Relaxed structures: P-3m1 MgCl2(0001) on I-42d AgGaS2(110)

7 cells of MgCl2(0001) on 2 of AgGaS2(110), with [1-100] along [1-11]; the film is strained by +4.9% and +0.7% in the plane and −1.7% along its normal. The learned potential PET-MAD placed the film on the substrate, for up to three pairs of terminations. DFT then relaxed up to 6 Å on each side of the interface, with the rest of the substrate held and the rest of the film rigid, and the same atoms of each slab alone.

The interface (22 Ag, 56 Cl, 22 Ga, 28 Mg and 44 S atoms), relaxed in r2SCAN+rVV10:
172
Lattice="6.56 0 0 -3.0938 12.75 0 0 0 57.6" pbc="T T F"
S 2.85 5.71 6.757
S 1.303 12.085 6.757
S 0.042 2.32 7.411
S -1.504 8.695 7.411
Ag 2.267 3.533 7.73
Ag 0.72 9.908 7.73
Ga 6.098 0.163 7.785
Ga 4.551 6.538 7.785
Ag 1.957 6.259 9.063
Ag 0.41 12.634 9.063
S -0.564 5.521 9.175
S -2.111 11.896 9.175
Ga 5.769 3.246 9.301
Ga 4.222 9.621 9.301
S 3.637 2.438 9.521
S 2.09 8.813 9.521
S 0.32 2.533 11.185
S -1.227 8.908 11.185
Ga 2.497 3.181 11.346
Ga 0.95 9.556 11.346
Ag 6.537 0.018 11.362
Ag 4.991 6.393 11.362
S 2.626 5.462 11.458
S 1.079 11.837 11.458
S 3.425 2.27 13.213
S 1.878 8.645 13.213
Ga 3.28 0 13.367
Ag -0.773 3.188 13.367
Ga 1.733 6.375 13.367
Ag -2.32 9.562 13.367
S -0.439 5.699 13.521
S -1.986 12.074 13.521
S 2.841 5.699 15.241
S 1.294 12.074 15.241
Ga 0 0 15.394
Ag 2.507 3.188 15.394
Ga -1.547 6.375 15.394
Ag 0.96 9.562 15.394
S 0.145 2.27 15.548
S -1.402 8.645 15.548
S -0.629 5.457 17.268
S -2.175 11.832 17.268
Ag 3.28 0 17.422
Ga -0.773 3.188 17.422
Ag 1.733 6.375 17.422
Ga -2.32 9.562 17.422
S 3.615 2.511 17.576
S 2.068 8.886 17.576
S 0.335 2.511 19.296
S -1.212 8.886 19.296
Ag 0 0 19.449
Ga 2.507 3.188 19.449
Ag -1.547 6.375 19.449
Ga 0.96 9.562 19.449
S 2.651 5.457 19.603
S 1.105 11.832 19.603
S 3.425 2.27 21.323
S 1.878 8.645 21.323
Ga 3.28 0 21.477
Ag -0.773 3.188 21.477
Ga 1.733 6.375 21.477
Ag -2.32 9.562 21.477
S -0.439 5.699 21.631
S -1.986 12.074 21.631
S 2.826 5.732 23.387
S 1.285 12.089 23.375
Ga 0.001 0.007 23.493
Ag 2.474 3.218 23.472
Ga -1.545 6.382 23.495
Ag 0.939 9.569 23.492
S 0.12 2.273 23.665
S -1.426 8.649 23.666
S -0.575 5.442 25.33
S -2.132 11.823 25.335
Ga 5.724 3.18 25.542
Ga 4.18 9.561 25.541
S 3.573 2.396 25.641
S 2.028 8.78 25.677
Ag 0.335 12.538 25.747
Ag 1.881 6.166 25.784
Ga 2.251 3.546 27.04
Ga 0.698 9.964 27.045
Ag 6.176 0.17 27.155
Ag 4.649 6.55 27.155
S -1.294 8.988 27.449
S 0.244 2.607 27.454
S 2.668 5.41 28.038
S 1.067 11.845 28.036
Cl 4.841 1.027 30.915
Cl 1.591 2.845 30.919
Cl -1.581 11.923 30.91
Cl 4.894 4.675 30.959
Cl 1.603 6.508 31.039
Cl -1.64 8.273 30.999
Cl 1.686 10.07 30.98
Mg 2.641 1.006 32.241
Mg -0.61 2.836 32.265
Mg 2.7 4.654 32.286
Mg -0.513 10.112 32.287
Mg 2.804 11.938 32.251
Mg -0.565 6.473 32.352
Mg 2.739 8.293 32.368
Cl 0.46 1.006 33.586
Cl 3.76 2.816 33.601
Cl 0.512 4.62 33.638
Cl 3.869 10.141 33.636
Cl 0.613 11.95 33.588
Cl 3.812 6.454 33.672
Cl 0.536 8.314 33.683
Cl 4.874 0.981 36.696
Cl 1.621 2.802 36.696
Cl 4.927 4.623 36.696
Cl 1.674 6.445 36.696
Cl -1.58 8.266 36.696
Cl 1.727 10.088 36.696
Cl -1.526 11.909 36.696
Mg 2.686 0.979 38.025
Mg -0.568 2.801 38.025
Mg 2.739 4.622 38.025
Mg -0.514 6.444 38.025
Mg 2.792 8.265 38.025
Mg -0.461 10.086 38.025
Mg 2.845 11.908 38.025
Cl 0.496 0.977 39.355
Cl 3.803 2.799 39.355
Cl 0.549 4.62 39.355
Cl 3.856 6.442 39.355
Cl 0.602 8.263 39.355
Cl 3.909 10.085 39.355
Cl 0.656 11.906 39.355
Cl 4.874 0.981 42.444
Cl 1.621 2.802 42.444
Cl 4.927 4.623 42.444
Cl 1.674 6.445 42.444
Cl -1.58 8.266 42.444
Cl 1.727 10.088 42.444
Cl -1.526 11.909 42.444
Mg 2.686 0.979 43.773
Mg -0.568 2.801 43.773
Mg 2.739 4.622 43.773
Mg -0.514 6.444 43.773
Mg 2.792 8.265 43.773
Mg -0.461 10.086 43.773
Mg 2.845 11.908 43.773
Cl 0.496 0.977 45.103
Cl 3.803 2.799 45.103
Cl 0.549 4.62 45.103
Cl 3.856 6.442 45.103
Cl 0.602 8.263 45.103
Cl 3.909 10.085 45.103
Cl 0.656 11.906 45.103
Cl 4.904 0.961 48.182
Cl 1.65 2.782 48.182
Cl 4.957 4.604 48.182
Cl 1.704 6.425 48.182
Cl -1.55 8.246 48.182
Cl 1.757 10.068 48.182
Cl -1.497 11.889 48.182
Mg 2.715 0.96 49.51
Mg -0.539 2.781 49.51
Mg 2.768 4.603 49.51
Mg -0.486 6.424 49.51
Mg 2.821 8.246 49.51
Mg -0.432 10.067 49.51
Mg 2.874 11.889 49.51
Cl 0.528 0.959 50.851
Cl 3.835 2.781 50.851
Cl 0.582 4.602 50.851
Cl 3.888 6.424 50.851
Cl 0.635 8.245 50.851
Cl 3.941 10.067 50.851
Cl 0.688 11.888 50.851

The strained slab of P-3m1 MgCl2(0001) alone (56 Cl and 28 Mg atoms), relaxed in r2SCAN+rVV10:
84
Lattice="6.56 0 0 -3.0938 12.75 0 0 0 33.6" pbc="T T F"
Cl 4.818 1.008 6.853
Cl 1.565 2.829 6.854
Cl 4.871 4.65 6.854
Cl 1.618 6.471 6.853
Cl -1.635 8.293 6.853
Cl 1.671 10.114 6.854
Cl -1.583 11.936 6.855
Mg 2.628 1.008 8.192
Mg -0.626 2.829 8.192
Mg 2.681 4.651 8.191
Mg -0.572 6.472 8.191
Mg 2.735 8.293 8.191
Mg -0.519 10.114 8.192
Mg 2.786 11.937 8.191
Cl 0.443 1.005 9.52
Cl 3.75 2.828 9.519
Cl 0.497 4.649 9.519
Cl 3.804 6.47 9.519
Cl 0.551 8.29 9.519
Cl 3.856 10.112 9.52
Cl 0.601 11.933 9.521
Cl 4.873 0.978 12.592
Cl 1.619 2.799 12.592
Cl 4.926 4.621 12.592
Cl 1.672 6.442 12.592
Cl -1.581 8.264 12.592
Cl 1.726 10.085 12.592
Cl -1.528 11.906 12.592
Mg 2.684 0.977 13.921
Mg -0.569 2.798 13.921
Mg 2.737 4.62 13.921
Mg -0.516 6.441 13.921
Mg 2.791 8.262 13.921
Mg -0.463 10.084 13.921
Mg 2.844 11.905 13.921
Cl 0.494 0.975 15.251
Cl 3.801 2.796 15.251
Cl 0.548 4.618 15.251
Cl 3.854 6.439 15.251
Cl 0.601 8.26 15.251
Cl 3.907 10.082 15.251
Cl 0.654 11.903 15.251
Cl 4.873 0.978 18.34
Cl 1.619 2.799 18.34
Cl 4.926 4.621 18.34
Cl 1.672 6.442 18.34
Cl -1.581 8.264 18.34
Cl 1.726 10.085 18.34
Cl -1.528 11.906 18.34
Mg 2.684 0.977 19.67
Mg -0.569 2.798 19.67
Mg 2.737 4.62 19.67
Mg -0.516 6.441 19.67
Mg 2.791 8.262 19.67
Mg -0.463 10.084 19.67
Mg 2.844 11.905 19.67
Cl 0.494 0.975 20.999
Cl 3.801 2.796 20.999
Cl 0.548 4.618 20.999
Cl 3.854 6.439 20.999
Cl 0.601 8.26 20.999
Cl 3.907 10.082 20.999
Cl 0.654 11.903 20.999
Cl 4.902 0.958 24.078
Cl 1.649 2.779 24.078
Cl 4.955 4.601 24.078
Cl 1.702 6.422 24.078
Cl -1.551 8.244 24.078
Cl 1.755 10.065 24.078
Cl -1.498 11.887 24.078
Mg 2.713 0.957 25.407
Mg -0.54 2.779 25.407
Mg 2.766 4.6 25.407
Mg -0.487 6.421 25.407
Mg 2.819 8.243 25.407
Mg -0.434 10.064 25.407
Mg 2.873 11.886 25.407
Cl 0.527 0.957 26.747
Cl 3.833 2.778 26.747
Cl 0.58 4.6 26.747
Cl 3.887 6.421 26.747
Cl 0.633 8.242 26.747
Cl 3.94 10.064 26.747
Cl 0.686 11.885 26.747
